Relaxed structures: Cmcm ZrSi2(001) on C2/c SrGa4O7(100)

4 cells of ZrSi2(001) on 2 of SrGa4O7(100), with [310] along [010]; the film is strained by +0.6% and −4.2% in the plane and +1.0% along its normal. The learned potential PET-MAD placed the film on the substrate, for up to three pairs of terminations. DFT then relaxed up to 6 Å on each side of the interface, with the rest of the substrate held and the rest of the film rigid, and the same atoms of each slab alone.

The interface (48 Ga, 84 O, 56 Si, 12 Sr and 28 Zr atoms), relaxed in r2SCAN+rVV10:
228
Lattice="0 9.2136 0 -11.4108 0 0 0 0 44.8" pbc="T T F"
O -10.268 0.015 6.944
O -4.563 0.015 6.944
O -7.412 9.194 6.939
O -1.707 9.194 6.939
Sr -9.066 2.214 7.273
Sr -3.36 2.214 7.273
Sr -6.205 6.998 7.273
Sr -0.5 6.998 7.273
Ga -6.047 0.55 8.044
Ga -0.342 0.55 8.044
Ga -8.895 8.66 8.037
Ga -3.189 8.66 8.037
O -11.341 2.299 8.228
O -5.636 2.299 8.228
O -7.993 4.145 8.199
O -2.287 4.145 8.199
O -10.842 5.059 8.194
O -5.137 5.059 8.194
O -8.489 6.909 8.22
O -2.784 6.909 8.22
Ga -6.326 3.833 8.897
Ga -0.621 3.833 8.897
Ga -9.179 5.376 8.895
Ga -3.473 5.376 8.895
O -8.376 0.829 9.181
O -2.671 0.829 9.181
O -11.239 8.378 9.185
O -5.534 8.378 9.185
O -6.539 4.059 10.726
O -0.834 4.059 10.726
O -9.392 5.159 10.726
O -3.687 5.159 10.726
Ga -8.261 0.813 11.009
Ga -2.556 0.813 11.009
Ga -11.115 8.399 11.011
Ga -5.41 8.399 11.011
O -6.595 0.436 11.691
O -0.89 0.436 11.691
O -8.89 2.38 11.707
O -3.185 2.38 11.707
Ga -8.2 4.026 11.655
Ga -2.494 4.026 11.655
Ga -11.052 5.19 11.656
Ga -5.347 5.19 11.656
O -6.038 6.834 11.714
O -0.332 6.834 11.714
O -9.448 8.777 11.691
O -3.742 8.777 11.691
Sr -10.776 1.728 13.198
Sr -5.071 1.728 13.198
O -10.776 4.276 13.198
O -5.071 4.276 13.198
O -7.924 4.937 13.198
O -2.218 4.937 13.198
Sr -7.924 7.485 13.198
Sr -2.218 7.485 13.198
O -9.252 0.436 14.704
O -3.547 0.436 14.704
Ga -7.526 4.05 14.744
Ga -1.82 4.05 14.744
Ga -10.378 5.164 14.744
Ga -4.673 5.164 14.744
O -6.4 8.777 14.704
O -0.694 8.777 14.704
O -6.88 2.369 14.761
O -1.174 2.369 14.761
O -9.732 6.844 14.761
O -4.027 6.844 14.761
Ga -7.592 0.814 15.378
Ga -1.887 0.814 15.378
Ga -10.445 8.399 15.378
Ga -4.74 8.399 15.378
O -9.191 4.017 15.639
O -3.485 4.017 15.639
O -6.338 5.197 15.639
O -0.633 5.197 15.639
O -7.687 0.59 17.234
O -1.982 0.59 17.234
O -10.54 8.624 17.234
O -4.834 8.624 17.234
Ga -9.286 3.793 17.496
Ga -3.58 3.793 17.496
Ga -6.433 5.421 17.496
Ga -0.728 5.421 17.496
Ga -9.352 0.557 18.129
Ga -3.647 0.557 18.129
O -9.998 2.237 18.113
O -4.293 2.237 18.113
O -7.145 6.976 18.113
O -1.44 6.976 18.113
Ga -6.5 8.657 18.129
Ga -0.794 8.657 18.129
O -7.625 4.17 18.169
O -1.92 4.17 18.169
O -10.478 5.043 18.169
O -4.773 5.043 18.169
O -6.101 0.331 19.676
O -0.396 0.331 19.676
Sr -6.101 2.879 19.676
Sr -0.396 2.879 19.676
Sr -8.954 6.335 19.676
Sr -3.249 6.335 19.676
O -8.954 8.883 19.676
O -3.249 8.883 19.676
O -4.489 4.234 21.016
O -1.601 5.005 20.987
O -10.219 4.219 21.055
O -7.381 4.963 21.07
O -5.096 7.034 21.107
Ga -8.574 0.515 21.242
Ga -2.903 0.566 21.231
O -7.915 2.178 21.202
O -2.212 2.223 21.23
Ga -5.738 8.696 21.238
Ga -0.044 8.659 21.249
O -10.757 7.003 21.299
Ga -8.612 3.757 21.748
Ga -2.843 3.849 21.72
Ga -5.729 5.438 21.665
Ga -0.024 5.392 21.822
O -4.568 0.623 22.149
O -10.212 0.564 22.207
O -7.371 8.637 22.223
O -1.715 8.637 22.15
O -2.906 4.375 23.471
O -5.766 5.384 23.496
O -8.697 3.938 23.593
O -0.151 4.894 23.614
Ga -4.667 1.143 23.957
Ga -1.853 8.526 24.017
Ga -10.278 0.638 24.058
Ga -7.393 8.239 24.05
O -2.892 0.801 24.425
O -5.332 2.81 24.355
Ga -4.42 4.51 24.487
Ga -7.262 4.833 24.46
O -8.039 6.594 24.538
O -0.062 8.542 24.516
Ga -10.222 4.069 24.717
O -2.481 6.878 24.745
Ga -1.666 5.047 24.767
O -5.855 9.071 24.751
O -8.682 0.129 24.903
O -10.829 2.21 24.928
Si -5.519 0.409 26.471
Si -2.59 7.483 26.456
Zr -2.778 1.071 26.625
Si -0.015 1.825 26.607
Si -8.26 2.996 26.645
Zr -5.582 3.33 26.596
Si -11.092 5.375 26.596
Zr -8.405 5.99 26.639
Si -2.878 3.926 26.672
Zr -11.366 8.145 26.675
Si -8.64 8.808 26.666
Si -5.691 6.225 26.848
Si -10.032 0.676 28.387
Si -1.472 2.901 28.437
Zr -7.303 1.148 28.486
Si -4.6 1.683 28.48
Zr -10.176 3.49 28.491
Si -7.383 4.166 28.49
Si -4.309 5.112 28.473
Zr -1.63 5.768 28.479
Si -10.249 6.442 28.521
Si -7.146 7.538 28.498
Zr -4.452 8.006 28.457
Si -1.751 8.676 28.517
Si -11.4 1.761 30.341
Si -5.705 6.349 30.349
Zr -11.245 8.158 30.35
Si -8.547 8.671 30.331
Si -5.453 0.554 30.356
Zr -2.693 1.224 30.365
Si -8.297 2.881 30.35
Zr -5.534 3.494 30.368
Si -2.84 4.045 30.356
Si -11.175 5.184 30.358
Zr -8.396 5.839 30.373
Si -2.604 7.486 30.359
Si -10.009 0.62 32.213
Zr -7.322 1.137 32.214
Si -4.548 1.805 32.215
Si -1.451 2.923 32.213
Zr -10.175 3.441 32.214
Si -7.401 4.108 32.215
Si -4.303 5.226 32.213
Zr -1.617 5.744 32.214
Si -10.253 6.412 32.215
Si -7.156 7.53 32.213
Zr -4.47 8.047 32.214
Si -1.695 8.715 32.215
Zr -2.674 1.239 34.039
Si -11.393 1.755 34.024
Zr -5.526 3.543 34.039
Si -2.835 4.058 34.024
Zr -8.379 5.846 34.039
Si -5.687 6.362 34.024
Zr -11.232 8.149 34.039
Si -8.54 8.665 34.024
Si -5.46 0.559 34.063
Si -8.313 2.862 34.063
Si -11.165 5.166 34.063
Si -2.607 7.469 34.063
Si -10.01 0.602 35.942
Zr -7.318 1.153 35.937
Si -4.565 1.791 35.914
Si -1.452 2.906 35.942
Zr -10.171 3.456 35.937
Si -7.417 4.095 35.914
Si -4.305 5.209 35.942
Zr -1.613 5.759 35.937
Si -10.27 6.398 35.914
Si -7.158 7.512 35.942
Zr -4.465 8.063 35.937
Si -1.712 8.701 35.914
Si -0.009 1.707 37.618
Si -2.862 4.011 37.618
Si -5.715 6.314 37.618
Si -8.567 8.617 37.618
Zr -2.701 1.225 37.705
Zr -5.553 3.528 37.705
Zr -8.406 5.832 37.705
Zr -11.259 8.135 37.705
Si -5.38 0.751 37.884
Si -8.233 3.054 37.884
Si -11.085 5.357 37.884
Si -2.527 7.661 37.884

The strained slab of Cmcm ZrSi2(001) alone (56 Si and 28 Zr atoms), relaxed in r2SCAN+rVV10:
84
Lattice="0 9.2136 0 -11.4108 0 0 0 0 25.6" pbc="T T F"
Si -5.383 0.751 7.145
Si -8.236 3.054 7.145
Si -11.089 5.358 7.145
Si -2.531 7.661 7.145
Zr -2.701 1.223 7.289
Zr -5.554 3.526 7.289
Zr -8.407 5.83 7.289
Zr -11.259 8.133 7.289
Si -0.009 1.717 7.355
Si -2.862 4.02 7.355
Si -5.714 6.324 7.355
Si -8.567 8.627 7.355
Si -10.009 0.609 9.039
Si -1.451 2.912 9.039
Si -4.304 5.216 9.039
Si -7.156 7.519 9.039
Zr -7.307 1.18 9.06
Si -4.546 1.812 9.088
Zr -10.16 3.484 9.06
Si -7.399 4.115 9.088
Zr -1.602 5.787 9.06
Si -10.252 6.418 9.088
Zr -4.454 8.091 9.06
Si -1.694 8.722 9.088
Si -5.462 0.577 10.938
Si -11.394 1.767 10.948
Si -8.315 2.881 10.938
Si -2.836 4.071 10.948
Si -11.168 5.184 10.938
Si -5.689 6.374 10.948
Si -2.61 7.487 10.938
Si -8.541 8.678 10.948
Zr -2.682 1.234 10.955
Zr -5.535 3.537 10.955
Zr -8.388 5.84 10.955
Zr -11.24 8.144 10.955
Si -10.005 0.631 12.801
Zr -7.319 1.149 12.802
Si -4.545 1.816 12.803
Si -1.447 2.934 12.801
Zr -10.172 3.452 12.802
Si -7.397 4.12 12.803
Si -4.3 5.238 12.801
Zr -1.613 5.756 12.802
Si -10.25 6.423 12.803
Si -7.153 7.541 12.801
Zr -4.466 8.059 12.802
Si -1.692 8.726 12.803
Zr -2.67 1.251 14.628
Si -11.389 1.766 14.612
Zr -5.523 3.554 14.628
Si -2.831 4.07 14.612
Zr -8.375 5.857 14.628
Si -5.684 6.373 14.612
Zr -11.228 8.161 14.628
Si -8.537 8.677 14.612
Si -5.457 0.571 14.652
Si -8.309 2.874 14.652
Si -11.162 5.177 14.652
Si -2.604 7.481 14.652
Si -10.007 0.614 16.531
Zr -7.314 1.164 16.525
Si -4.561 1.803 16.502
Si -1.449 2.917 16.531
Zr -10.167 3.467 16.525
Si -7.414 4.106 16.502
Si -4.301 5.22 16.531
Zr -1.609 5.771 16.525
Si -10.267 6.409 16.502
Si -7.154 7.524 16.531
Zr -4.462 8.074 16.525
Si -1.708 8.713 16.502
Si -0.006 1.719 18.206
Si -2.858 4.022 18.206
Si -5.711 6.325 18.206
Si -8.564 8.629 18.206
Zr -2.697 1.236 18.294
Zr -5.55 3.54 18.294
Zr -8.403 5.843 18.294
Zr -11.255 8.147 18.294
Si -5.376 0.762 18.472
Si -8.229 3.065 18.472
Si -11.082 5.369 18.472
Si -2.524 7.672 18.472

The interface (48 Ga, 84 O, 56 Si, 12 Sr and 28 Zr atoms), relaxed in r2SCAN+rVV10:
228
Lattice="0 9.2136 0 -11.4108 0 0 0 0 44.8" pbc="T T F"
O -7.884 9.06 6.722
O -2.178 9.06 6.722
Sr -6.83 6.844 7.135
Sr -1.125 6.844 7.135
O -7.93 4.676 7.632
O -2.225 4.676 7.632
O -5.855 2.338 7.688
O -0.15 2.338 7.688
Ga -6.797 0.867 7.829
Ga -1.091 0.867 7.829
O -10.972 5.246 7.884
O -5.267 5.246 7.884
Ga -9.248 8.857 8.03
Ga -3.543 8.857 8.03
Ga -6.439 3.895 8.348
Ga -0.734 3.895 8.348
Ga -9.309 5.417 8.531
Ga -3.604 5.417 8.531
O -8.78 7.177 8.513
O -3.075 7.177 8.513
O -11.121 8.779 8.483
O -5.415 8.779 8.483
O -8.329 0.997 8.947
O -2.623 0.997 8.947
O -6.605 3.959 10.257
O -0.9 3.959 10.257
O -9.474 4.927 10.308
O -3.768 4.927 10.308
Ga -11.1 8.374 10.442
Ga -5.394 8.374 10.442
Ga -8.242 0.825 10.76
Ga -2.537 0.825 10.76
O -6.08 6.785 11.001
O -0.375 6.785 11.001
O -6.565 0.33 11.248
O -0.859 0.33 11.248
Ga -8.205 3.977 11.245
Ga -2.5 3.977 11.245
Ga -11.124 5.108 11.168
Ga -5.418 5.108 11.168
O -9.496 8.768 11.23
O -3.79 8.768 11.23
O -8.751 2.317 11.618
O -3.045 2.317 11.618
Sr -10.776 1.728 12.759
Sr -5.071 1.728 12.759
O -10.776 4.276 12.759
O -5.071 4.276 12.759
O -7.924 4.937 12.759
O -2.218 4.937 12.759
Sr -7.924 7.485 12.759
Sr -2.218 7.485 12.759
O -9.252 0.436 14.265
O -3.547 0.436 14.265
O -6.88 2.369 14.322
O -1.174 2.369 14.322
Ga -7.526 4.05 14.305
Ga -1.82 4.05 14.305
Ga -10.378 5.164 14.305
Ga -4.673 5.164 14.305
O -9.732 6.844 14.322
O -4.027 6.844 14.322
O -6.4 8.777 14.265
O -0.694 8.777 14.265
Ga -7.592 0.814 14.939
Ga -1.887 0.814 14.939
Ga -10.445 8.399 14.939
Ga -4.74 8.399 14.939
O -9.191 4.017 15.2
O -3.485 4.017 15.2
O -6.338 5.197 15.2
O -0.633 5.197 15.2
O -7.687 0.59 16.796
O -1.982 0.59 16.796
O -10.54 8.624 16.796
O -4.834 8.624 16.796
Ga -9.286 3.793 17.057
Ga -3.58 3.793 17.057
Ga -6.433 5.421 17.057
Ga -0.728 5.421 17.057
Ga -9.352 0.557 17.69
Ga -3.647 0.557 17.69
O -9.998 2.237 17.674
O -4.293 2.237 17.674
O -7.625 4.17 17.73
O -1.92 4.17 17.73
O -10.478 5.043 17.73
O -4.773 5.043 17.73
O -7.145 6.976 17.674
O -1.44 6.976 17.674
Ga -6.5 8.657 17.69
Ga -0.794 8.657 17.69
O -6.101 0.331 19.237
O -0.396 0.331 19.237
Sr -6.101 2.879 19.237
Sr -0.396 2.879 19.237
Sr -8.954 6.335 19.237
Sr -3.249 6.335 19.237
O -8.954 8.883 19.237
O -3.249 8.883 19.237
O -1.67 4.986 20.539
O -10.177 4.256 20.581
O -2.235 2.226 20.655
O -4.512 4.237 20.657
O -7.356 5.02 20.67
Ga -8.666 0.559 20.812
Ga -2.909 0.573 20.787
O -7.978 2.218 20.755
Ga -5.75 8.715 20.823
Ga -0.108 8.704 20.831
O -5.034 7.055 20.872
O -10.791 7.026 21.008
Ga -2.862 3.791 21.291
Ga -0.074 5.341 21.273
Ga -8.574 3.811 21.371
Ga -5.731 5.453 21.368
O -7.442 8.642 21.638
O -4.542 0.698 21.695
O -10.294 0.503 21.803
O -1.705 8.787 21.836
O -2.804 3.896 23.143
O -0.093 5.024 23.087
O -8.679 4.099 23.19
O -5.635 5.074 23.182
Sr -9.975 6.971 23.507
Ga -7.428 8.444 23.515
Ga -4.651 0.893 23.576
Ga -10.441 0.783 23.723
Ga -1.893 8.419 23.705
O -2.435 6.671 23.775
Ga -4.46 3.838 23.88
O -7.667 6.668 23.877
O -5.737 8.74 23.911
O -11.111 2.366 24.105
Ga -10.274 3.931 24.144
O -8.877 0.042 24.168
O -5.432 2.385 24.227
Ga -1.628 5.037 24.225
Ga -7.289 4.885 24.352
O -0.193 8.597 24.444
O -3.086 0.427 24.466
Sr -4.716 6.867 24.711
O -10.087 5.369 25.281
O -4.291 4.525 25.602
Si -1.194 3.955 26.441
Zr -6.11 3.29 26.634
Si -5.893 0.469 26.835
Zr -3.18 0.944 26.775
Si -8.794 2.67 26.835
Zr -0.247 8.082 26.766
Si -3.459 3.793 26.939
Zr -8.936 5.563 26.938
Si -2.81 7.362 26.927
Si -0.53 1.618 26.994
Si -8.99 8.436 27.036
Si -6.338 6.104 27.248
Si -10.473 0.396 28.723
Si -5.031 1.555 28.717
Zr -10.694 3.267 28.738
Si -7.888 3.821 28.715
Si -4.782 4.907 28.709
Zr -2.074 5.482 28.742
Si -10.802 6.206 28.67
Zr -4.903 7.825 28.712
Zr -7.774 0.932 28.763
Si -1.961 2.571 28.837
Si -7.69 7.306 28.81
Si -2.109 8.543 28.76
Si -5.93 0.33 30.602
Zr -3.185 0.964 30.644
Si -0.471 1.531 30.612
Si -8.792 2.638 30.613
Zr -6.025 3.272 30.616
Si -3.353 3.822 30.618
Si -0.22 4.977 30.592
Zr -8.888 5.589 30.609
Si -6.191 6.116 30.636
Si -3.074 7.244 30.596
Zr -0.312 7.904 30.638
Si -9.059 8.44 30.627
Si -10.493 0.378 32.472
Zr -7.807 0.896 32.473
Si -5.033 1.563 32.474
Si -1.936 2.681 32.472
Zr -10.66 3.199 32.473
Si -7.886 3.867 32.474
Si -4.788 4.985 32.472
Zr -2.102 5.503 32.473
Si -10.738 6.17 32.474
Si -7.641 7.288 32.472
Zr -4.955 7.806 32.473
Si -2.18 8.474 32.474
Si -5.945 0.318 34.322
Zr -3.158 0.998 34.298
Si -0.467 1.514 34.283
Si -8.798 2.621 34.322
Zr -6.011 3.301 34.298
Si -3.32 3.817 34.283
Si -0.24 4.924 34.322
Zr -8.864 5.605 34.298
Si -6.172 6.12 34.283
Si -3.092 7.228 34.322
Zr -0.306 7.908 34.298
Si -9.025 8.424 34.283
Si -10.495 0.361 36.201
Zr -7.803 0.911 36.196
Si -5.05 1.55 36.173
Si -1.937 2.664 36.201
Zr -10.655 3.215 36.196
Si -7.902 3.853 36.173
Si -4.79 4.968 36.201
Zr -2.097 5.518 36.196
Si -10.755 6.157 36.173
Si -7.643 7.271 36.201
Zr -4.95 7.821 36.196
Si -2.197 8.46 36.173
Si -0.494 1.466 37.877
Si -3.347 3.769 37.877
Si -6.199 6.073 37.877
Si -9.052 8.376 37.877
Zr -3.186 0.984 37.964
Zr -6.038 3.287 37.964
Zr -8.891 5.59 37.964
Zr -0.333 7.894 37.964
Si -5.865 0.509 38.143
Si -8.717 2.812 38.143
Si -0.159 5.116 38.143
Si -3.012 7.419 38.143

The interface (48 Ga, 84 O, 56 Si, 12 Sr and 28 Zr atoms), relaxed in r2SCAN+rVV10:
228
Lattice="0 9.2136 0 -11.4108 0 0 0 0 44.8" pbc="T T F"
O -11.31 2.449 6.839
O -5.605 2.449 6.839
O -8.224 3.858 7.069
O -2.519 3.858 7.069
O -8.453 6.832 7.056
O -2.748 6.832 7.056
Ga -6.237 0.917 7.244
Ga -0.531 0.917 7.244
O -11.075 5.387 7.166
O -5.37 5.387 7.166
Ga -6.475 4.009 7.372
Ga -0.77 4.009 7.372
Ga -9.308 5.235 7.405
Ga -3.603 5.235 7.405
O -7.969 0.593 7.748
O -2.263 0.593 7.748
Ga -9.072 8.292 7.714
Ga -3.366 8.292 7.714
O -10.926 8.691 7.718
O -5.221 8.691 7.718
O -6.536 3.921 9.373
O -0.83 3.921 9.373
O -9.382 5.194 9.383
O -3.676 5.194 9.383
Ga -8.136 0.928 9.603
Ga -2.431 0.928 9.603
Ga -11.137 8.289 9.563
Ga -5.432 8.289 9.563
O -9.267 8.602 9.768
O -3.561 8.602 9.768
O -6.492 0.42 10.238
O -0.786 0.42 10.238
Ga -8.192 4.06 10.2
Ga -2.487 4.06 10.2
Ga -11.053 5.1 10.168
Ga -5.348 5.1 10.168
O -6.011 6.805 10.349
O -0.306 6.805 10.349
O -8.864 2.344 10.375
O -3.158 2.344 10.375
Sr -10.776 1.728 11.791
Sr -5.071 1.728 11.791
O -10.776 4.276 11.791
O -5.071 4.276 11.791
O -7.924 4.937 11.791
O -2.218 4.937 11.791
Sr -7.924 7.485 11.791
Sr -2.218 7.485 11.791
O -9.252 0.436 13.298
O -3.547 0.436 13.298
Ga -7.526 4.05 13.338
Ga -1.82 4.05 13.338
Ga -10.378 5.164 13.338
Ga -4.673 5.164 13.338
O -6.4 8.777 13.298
O -0.694 8.777 13.298
O -6.88 2.369 13.354
O -1.174 2.369 13.354
O -9.732 6.844 13.354
O -4.027 6.844 13.354
Ga -7.592 0.814 13.971
Ga -1.887 0.814 13.971
Ga -10.445 8.399 13.971
Ga -4.74 8.399 13.971
O -9.191 4.017 14.233
O -3.485 4.017 14.233
O -6.338 5.197 14.233
O -0.633 5.197 14.233
O -7.687 0.59 15.828
O -1.982 0.59 15.828
O -10.54 8.624 15.828
O -4.834 8.624 15.828
Ga -9.286 3.793 16.089
Ga -3.58 3.793 16.089
Ga -6.433 5.421 16.089
Ga -0.728 5.421 16.089
Ga -9.352 0.557 16.723
Ga -3.647 0.557 16.723
O -9.998 2.237 16.706
O -4.293 2.237 16.706
O -7.145 6.976 16.706
O -1.44 6.976 16.706
Ga -6.5 8.657 16.723
Ga -0.794 8.657 16.723
O -7.625 4.17 16.763
O -1.92 4.17 16.763
O -10.478 5.043 16.763
O -4.773 5.043 16.763
O -6.101 0.331 18.269
O -0.396 0.331 18.269
Sr -6.101 2.879 18.269
Sr -0.396 2.879 18.269
Sr -8.954 6.335 18.269
Sr -3.249 6.335 18.269
O -8.954 8.883 18.269
O -3.249 8.883 18.269
Ga -8.592 0.612 19.767
Ga -2.863 0.588 19.784
Ga -5.705 8.591 19.75
Ga -0.044 8.63 19.796
O -2.165 2.234 19.926
O -7.899 2.254 19.882
O -10.203 4.201 19.88
O -4.499 4.174 19.897
O -7.338 5.024 19.901
O -1.655 5.029 19.875
O -5.034 6.94 19.895
O -10.73 6.996 19.932
O -7.412 8.601 20.541
O -4.539 0.548 20.617
O -10.307 0.677 20.582
Ga -8.551 3.815 20.597
Ga -2.851 3.803 20.601
Ga -5.692 5.39 20.636
Ga -0.004 5.415 20.572
O -1.726 8.592 20.66
Ga -7.543 8.278 22.328
Ga -4.728 0.824 22.424
Ga -10.452 0.914 22.399
O -8.562 3.801 22.475
O -2.817 3.86 22.483
O -5.651 5.367 22.524
O -0.021 5.381 22.454
Ga -1.938 8.38 22.494
O -5.362 2.44 22.793
O -8.096 6.665 22.801
O -8.911 0.138 23.004
O -10.927 2.495 23.087
O -2.531 6.793 23.089
O -6.035 8.92 23.112
O -0.368 9.06 23.148
O -3.187 0.309 23.234
Ga -1.837 5.175 23.441
Ga -4.737 3.989 23.478
Ga -10.336 4.156 23.466
Ga -7.535 5.074 23.486
Sr -10.203 7.309 23.82
Sr -7.456 1.804 23.978
Sr -1.654 2.07 24.02
Sr -4.701 7.185 24.224
O -6.435 4.029 24.603
O -9.236 5.157 24.589
O -0.719 4.419 24.742
O -3.606 4.731 24.8
Si -0.541 5.128 26.404
Si -3.54 4.001 26.468
Si -6.138 0.63 26.684
Si -9.061 2.783 26.689
Zr -6.353 3.473 26.678
Zr -9.222 5.633 26.71
Si -3.211 7.554 26.761
Zr -3.465 1.115 26.867
Si -6.559 6.304 26.883
Zr -0.598 7.974 26.881
Si -9.344 8.5 26.861
Si -0.801 1.552 26.981
Si -5.037 5.096 28.423
Zr -2.346 5.61 28.511
Si -10.748 0.459 28.594
Zr -8.066 1.031 28.603
Si -5.323 1.744 28.595
Si -2.231 2.806 28.58
Zr -10.937 3.358 28.566
Si -8.186 3.942 28.564
Si -11.047 6.221 28.584
Si -7.955 7.377 28.566
Zr -5.228 7.976 28.574
Si -2.433 8.64 28.647
Si -6.222 0.463 30.448
Si -0.769 1.651 30.445
Si -9.082 2.752 30.448
Zr -6.298 3.427 30.443
Si -3.61 3.953 30.42
Si -0.523 5.054 30.444
Si -6.451 6.247 30.445
Si -3.373 7.335 30.439
Zr -3.46 1.113 30.47
Zr -9.158 5.699 30.46
Zr -0.588 8 30.465
Si -9.319 8.542 30.476
Si -10.771 0.502 32.305
Zr -8.085 1.02 32.307
Si -5.311 1.688 32.307
Si -2.213 2.806 32.305
Zr -10.938 3.323 32.307
Si -8.163 3.991 32.307
Si -5.066 5.109 32.305
Zr -2.38 5.627 32.307
Si -11.016 6.295 32.307
Si -7.919 7.412 32.305
Zr -5.232 7.93 32.307
Si -2.458 8.598 32.307
Zr -3.436 1.122 34.132
Si -0.745 1.638 34.117
Zr -6.289 3.425 34.132
Si -3.597 3.941 34.117
Zr -9.141 5.729 34.132
Si -6.45 6.245 34.117
Zr -0.583 8.032 34.132
Si -9.303 8.548 34.117
Si -6.223 0.442 34.156
Si -9.075 2.745 34.156
Si -0.517 5.049 34.156
Si -3.37 7.352 34.156
Si -10.773 0.485 36.035
Zr -8.081 1.035 36.03
Si -5.327 1.674 36.007
Si -2.215 2.788 36.035
Zr -10.933 3.339 36.03
Si -8.18 3.977 36.007
Si -5.068 5.092 36.035
Zr -2.375 5.642 36.03
Si -11.033 6.281 36.007
Si -7.92 7.395 36.035
Zr -5.228 7.946 36.03
Si -2.474 8.584 36.007
Si -0.772 1.59 37.71
Si -3.624 3.893 37.71
Si -6.477 6.197 37.71
Si -9.33 8.5 37.71
Zr -3.463 1.108 37.798
Zr -6.316 3.411 37.798
Zr -9.169 5.715 37.798
Zr -0.611 8.018 37.798
Si -6.143 0.633 37.977
Si -8.995 2.937 37.977
Si -0.437 5.24 37.977
Si -3.29 7.543 37.977
